Relaxed structures from a DFT study of the aqueous equilibrium [GaCl2(H2O)4]⁺ ⇌ [GaCl2(OH)(H2O)2] + H2O + H⁺

They can include metastable forms and fragments. Learned potentials proposed many of the starting structures.

A dissolved species (2 Cl, 1 Ga, 8 H and 4 O atoms, charge +1, singlet), relaxed in B3LYP-D4 in a continuum of water:
15
pbc="F F F"
Ga 0.018 0.108 0.085
Cl 0.657 -1.24 1.795
Cl -0.625 1.472 -1.614
O -1.16 1.198 1.389
O -1.582 -1.155 -0.323
O 1.237 -0.957 -1.218
O 1.585 1.389 0.509
H -1.45 -2.091 -0.088
H 1.92 1.909 -0.243
H -1.929 1.648 0.996
H 0.968 -0.947 -2.154
H -1.492 0.717 2.168
H -1.895 -1.148 -1.245
H 2.363 0.986 0.933
H 1.384 -1.892 -0.988

A dissolved species (2 Cl, 1 Ga, 6 H and 3 O atoms, charge +1, singlet), relaxed in B3LYP-D4 in a continuum of water:
12
pbc="F F F"
Ga -0.548 0.179 0.257
Cl -1.068 2.291 0.536
Cl -1.832 -1.509 0.82
O -1.268 0.166 -1.694
O 1.219 -0.155 -0.569
O 0.463 0.093 2.071
H 1.911 -0.578 -0.027
H -0.885 0.818 -2.31
H 0.819 -0.777 2.327
H -1.243 -0.689 -2.161
H 1.19 0.729 2.202
H 1.241 -0.569 -1.452

A dissolved species (2 Cl, 1 Ga, 8 H and 4 O atoms, charge +1, singlet), relaxed in B3LYP-D4 in a continuum of water:
15
pbc="F F F"
Ga -0.002 0.001 0
Cl 1.936 -0.936 -0.725
Cl -1.939 0.94 0.723
O 0.254 -0.893 1.853
O -1.053 -1.663 -0.651
O 1.048 1.665 0.655
O -0.257 0.895 -1.853
H -0.567 -1.082 2.341
H 0.769 -1.72 1.857
H -1.972 -1.501 -0.929
H -0.637 -2.176 -1.367
H 1.975 1.508 0.91
H 0.644 2.16 1.389
H 0.564 1.074 -2.345
H -0.762 1.728 -1.857

A dissolved species (2 Cl, 1 Ga, 8 H and 4 O atoms, charge +1, singlet), relaxed in B3LYP-D4 in a continuum of water:
15
pbc="F F F"
Ga 0.633 -0.145 -0.271
Cl 1.738 0.878 -1.965
Cl 2.099 -1.767 0.324
O -0.428 -1.358 -1.568
O 1.333 1.148 1.183
O -0.724 -0.89 1.144
O -0.9 1.27 -0.446
H -1.226 -1.758 -1.18
H -0.346 -1.581 1.716
H -1.805 0.912 -0.477
H 1.548 0.733 2.037
H -0.714 -0.934 -2.396
H -0.812 1.845 -1.227
H -1.12 -0.232 1.743
H 0.723 1.88 1.385

A dissolved species (2 Cl, 1 Ga, 6 H and 3 O atoms, charge +1, singlet), relaxed in B3LYP-D4 in a continuum of water:
12
pbc="F F F"
Ga -0.361 0.197 -0.366
Cl -0.528 -1.163 -2.082
Cl -1.473 2.081 -0.186
O 1.334 1.196 -1.049
O -1.813 -0.848 0.694
O 0.838 -0.292 1.123
H 1.176 1.88 -1.724
H 0.645 -1.11 1.616
H -1.694 -1.813 0.759
H -1.995 -0.541 1.601
H 2.069 0.652 -1.388
H 1.803 -0.24 1.001

A dissolved species (2 Cl, 1 Ga, 8 H and 4 O atoms, charge +1, singlet), relaxed in B3LYP-D4 in a continuum of water:
15
pbc="F F F"
Ga -0.316 -0.004 0.617
Cl -0.799 1.74 1.983
Cl -1.136 -1.758 1.795
O 0.662 1.312 -0.684
O 0.17 -1.305 -0.947
O 1.588 -0.284 1.372
O -2.046 0.283 -0.482
H 0.054 -2.245 -0.726
H 0.585 2.246 -0.421
H -2.022 -0.099 -1.378
H 2.304 0.062 0.81
H 1.824 -1.206 1.574
H -2.323 1.21 -0.59
H 0.385 1.271 -1.617
H 1.071 -1.222 -1.306

A dissolved species with 12 outer waters (2 Cl, 1 Ga, 32 H and 16 O atoms, charge +1, singlet), relaxed in B3LYP-D4 in a continuum of water:
51
pbc="F F F"
Ga 0.663 1.598 0.299
Cl 2.695 0.763 -0.499
Cl -1.289 2.566 1.157
O 0.6 0.234 1.81
O -0.4 0.318 -0.793
O 1.764 2.88 1.463
O 0.646 2.952 -1.22
H -0.256 -0.274 1.765
H 1.312 -0.466 1.789
H -1.157 0.669 -1.34
H 0.062 -0.381 -1.328
H 2.681 2.58 1.581
H 1.386 3.048 2.379
H 0.928 2.531 -2.088
H -0.252 3.328 -1.408
O -0.637 -0.081 -4.067
H -0.313 -0.828 -3.519
H -0.734 -0.431 -4.965
O 0.529 3.352 3.753
H 0.694 2.691 4.445
H -0.354 3.131 3.403
O -1.829 3.825 -1.966
H -1.854 4.481 -2.682
H -2.363 4.206 -1.25
O -1.622 -1.286 1.506
H -2.083 -1.632 2.284
H -2.326 -0.933 0.903
O 0.404 -5.1 2.055
H -0.466 -5.261 2.451
H 0.254 -4.396 1.379
O 2.206 -3.729 3.62
H 1.521 -4.27 3.153
H 1.785 -3.44 4.443
O 0.249 -2.957 0.287
H 1.052 -2.559 0.697
H -0.486 -2.419 0.666
O -2.417 1.12 -2.315
H -2.293 2.095 -2.316
H -1.957 0.772 -3.111
O 0.586 -1.765 -2.151
H 1.547 -1.722 -2.281
H 0.456 -2.329 -1.344
O 2.322 -1.803 1.727
H 3.222 -1.664 1.399
H 2.377 -2.451 2.479
O 1.329 1.816 -3.523
H 0.64 1.152 -3.767
H 2.112 1.289 -3.303
O -3.573 -0.331 -0.171
H -4.124 -1.042 -0.53
H -3.236 0.153 -0.955

A dissolved species (2 Cl, 1 Ga, 5 H and 3 O atoms, singlet), relaxed in B3LYP-D4 in a continuum of water:
11
pbc="F F F"
Ga 0.084 0.173 -0.157
Cl 1.471 1.891 0.111
Cl -1.418 0.365 -1.791
O 0.182 -1.342 0.877
O -1.314 1.13 1.207
O 1.516 -0.798 -1.406
H -0.423 -1.292 1.631
H -2.15 0.647 1.328
H 1.762 -0.337 -2.226
H -0.962 1.256 2.105
H 1.253 -1.695 -1.678

A dissolved species (2 Cl, 1 Ga, 3 H and 2 O atoms, singlet), relaxed in B3LYP-D4 in a continuum of water:
8
pbc="F F F"
Ga -0.588 -0.125 -0.273
Cl -1.237 -2.207 -0.039
Cl -0.613 0.58 -2.351
O -1.3 0.941 1.016
O 1.371 -0.117 0.132
H -1.178 1.882 0.814
H 1.606 -0.228 1.073
H 1.94 -0.726 -0.372

A dissolved species (2 Cl, 1 Ga, 3 H and 2 O atoms, singlet), relaxed in B3LYP-D4 in a continuum of water:
8
pbc="F F F"
Ga -0.59 -0.22 -0.22
Cl -1.131 -2.343 -0.283
Cl -0.671 0.764 -2.184
O -1.342 0.64 1.194
O 1.351 -0.302 0.257
H -1.323 1.603 1.085
H 1.959 -0.679 -0.405
H 1.748 0.537 0.557

A dissolved species (2 Cl, 1 Ga, 7 H and 4 O atoms, singlet), relaxed in B3LYP-D4 in a continuum of water:
14
pbc="F F F"
Ga -0.507 -0.064 -0.266
Cl -2.157 -0.235 -1.883
Cl -1.63 -1.163 1.42
O 0.752 0.86 -1.311
O 1.078 0.163 1.232
O -1.25 1.767 0.516
O 0.403 -1.925 -0.774
H 0.401 0.972 -2.206
H 1.952 0.235 0.812
H 0.493 -2.552 -0.035
H -1.315 1.8 1.486
H 1.302 -1.795 -1.124
H -0.669 2.506 0.265
H 1.148 -0.568 1.869

A dissolved species with 12 outer waters (2 Cl, 1 Ga, 29 H and 15 O atoms, singlet), relaxed in B3LYP-D4 in a continuum of water:
47
pbc="F F F"
Ga -0.582 1.556 -1.34
Cl 0.014 3.712 -1.477
Cl -1.924 0.727 -2.944
O 0.063 0.415 -0.012
O -2.237 2.066 -0.208
O 1.131 1.022 -2.416
H -0.342 0.568 0.864
H -2.791 1.267 0.032
H 1.126 1.354 -3.355
H -1.977 2.471 0.669
H 1.271 0.024 -2.461
O 2.001 0.07 3.297
H 2.275 -0.796 3.634
H 2.342 0.106 2.368
O -0.697 0.422 2.824
H 0.243 0.21 3.038
H -1.142 -0.422 2.576
O 3.673 -1.872 -0.865
H 3.329 -1.182 -0.239
H 3.674 -2.698 -0.359
O -0.589 -2.104 -0.598
H -0.368 -1.152 -0.388
H -1.364 -2.057 -1.179
O -2.022 -1.766 1.81
H -1.508 -2.104 1.045
H -2.388 -2.549 2.285
O 2.642 0.151 0.639
H 1.687 0.221 0.355
H 3.066 0.91 0.18
O 1.089 2.018 -4.906
H 1.702 1.583 -5.52
H 0.212 1.888 -5.301
O 1.478 -1.6 -2.499
H 0.755 -1.924 -1.92
H 2.298 -1.769 -1.972
O -3.713 -0.034 0.537
H -4.091 -0.512 -0.217
H -3.146 -0.697 1.006
O -1.431 2.936 2.177
H -2.137 3.24 2.767
H -1.183 2.033 2.502
O 3.415 2.11 -1.18
H 3.209 3.025 -0.934
H 2.619 1.795 -1.663
O -3.105 -3.862 3.233
H -2.59 -4.685 3.204
H -3.984 -4.116 2.909

A dissolved species with 12 outer waters (2 Cl, 1 Ga, 27 H and 14 O atoms, singlet), relaxed in B3LYP-D4 in a continuum of water:
44
pbc="F F F"
Ga -1.571 0.166 -2.186
Cl -1.517 -1.748 -3.286
Cl -2.902 1.607 -3.197
O -1.95 -0.07 -0.409
O 0.186 0.955 -2.303
H -1.476 0.611 0.127
H 0.928 0.414 -1.84
H 0.2 1.853 -1.838
O 0.209 3.139 -0.858
H -0.423 3.836 -1.096
H -0.132 2.726 -0.02
O -0.805 -2.194 0.847
H -0.472 -2.837 0.171
H -1.249 -1.478 0.322
O 2.583 -2.889 -1.767
H 3.295 -3.215 -1.195
H 2.468 -1.938 -1.52
O 2.883 3.814 -0.737
H 1.916 3.621 -0.735
H 3.07 4.172 0.144
O 1.15 -0.456 1.492
H 1.725 -0.725 2.224
H 0.49 -1.19 1.365
O -3.926 -0.365 1.497
H -3.667 -1.226 1.899
H -3.324 -0.281 0.72
O 2.072 -0.289 -1.078
H 2.86 0.317 -1.122
H 1.813 -0.33 -0.123
O -0.569 1.689 1.251
H 0.086 0.998 1.5
H -1.263 1.705 1.956
O -2.694 1.592 2.972
H -2.508 1.248 3.859
H -3.186 0.863 2.509
O -2.926 -2.808 2.458
H -2.105 -2.682 1.92
H -2.63 -2.77 3.38
O 4.133 1.442 -1.273
H 3.731 2.318 -1.039
H 4.834 1.299 -0.62
O 0.092 -3.855 -1.147
H 1.014 -3.558 -1.357
H -0.444 -3.478 -1.865

A dissolved species with 12 outer waters (2 Cl, 1 Ga, 31 H and 16 O atoms, singlet), relaxed in B3LYP-D4 in a continuum of water:
50
pbc="F F F"
Ga -1.326 0.537 -1.27
Cl -2.614 0.477 -3.224
Cl -3.055 -0.33 0.112
O 0.223 1.218 -2.204
O -0.182 0.537 0.448
O -1.897 2.46 -0.782
O -0.689 -1.431 -1.579
H -0.078 1.627 -3.029
H 0.818 0.513 0.382
H -0.302 -1.873 -0.765
H -2.401 2.519 0.073
H 0.059 -1.426 -2.235
H -1.113 3.064 -0.642
H -0.405 -0.129 1.145
O 2.465 0.547 0.537
H 2.719 -0.297 0.093
H 2.613 1.279 -0.107
O 2.202 2.609 -1.21
H 2.791 2.91 -1.918
H 1.464 2.086 -1.657
O 1.729 0.686 3.209
H 2.126 0.671 2.307
H 2.458 0.495 3.819
O -0.22 -1.123 2.583
H 0.472 -0.543 2.989
H -0.956 -1.162 3.211
O 0.141 4.108 -0.116
H 0.959 3.708 -0.492
H 0.13 3.807 0.817
O -1.425 -4.804 0.124
H -1.11 -5.603 -0.324
H -1.97 -4.327 -0.55
O 2.737 -1.909 -0.646
H 1.962 -2.359 -0.231
H 3.49 -2.508 -0.535
O -3.049 2.529 1.7
H -2.178 2.589 2.15
H -3.247 1.575 1.678
O -2.805 -3.24 -1.704
H -2.072 -2.595 -1.824
H -3.46 -2.733 -1.197
O -0.294 2.64 2.266
H -0.283 1.928 1.587
H 0.344 2.316 2.927
O 1.555 -0.992 -3.031
H 1.226 -0.092 -2.771
H 2.11 -1.288 -2.277
O 0.374 -2.772 0.454
H -0.193 -3.582 0.411
H 0.161 -2.316 1.299
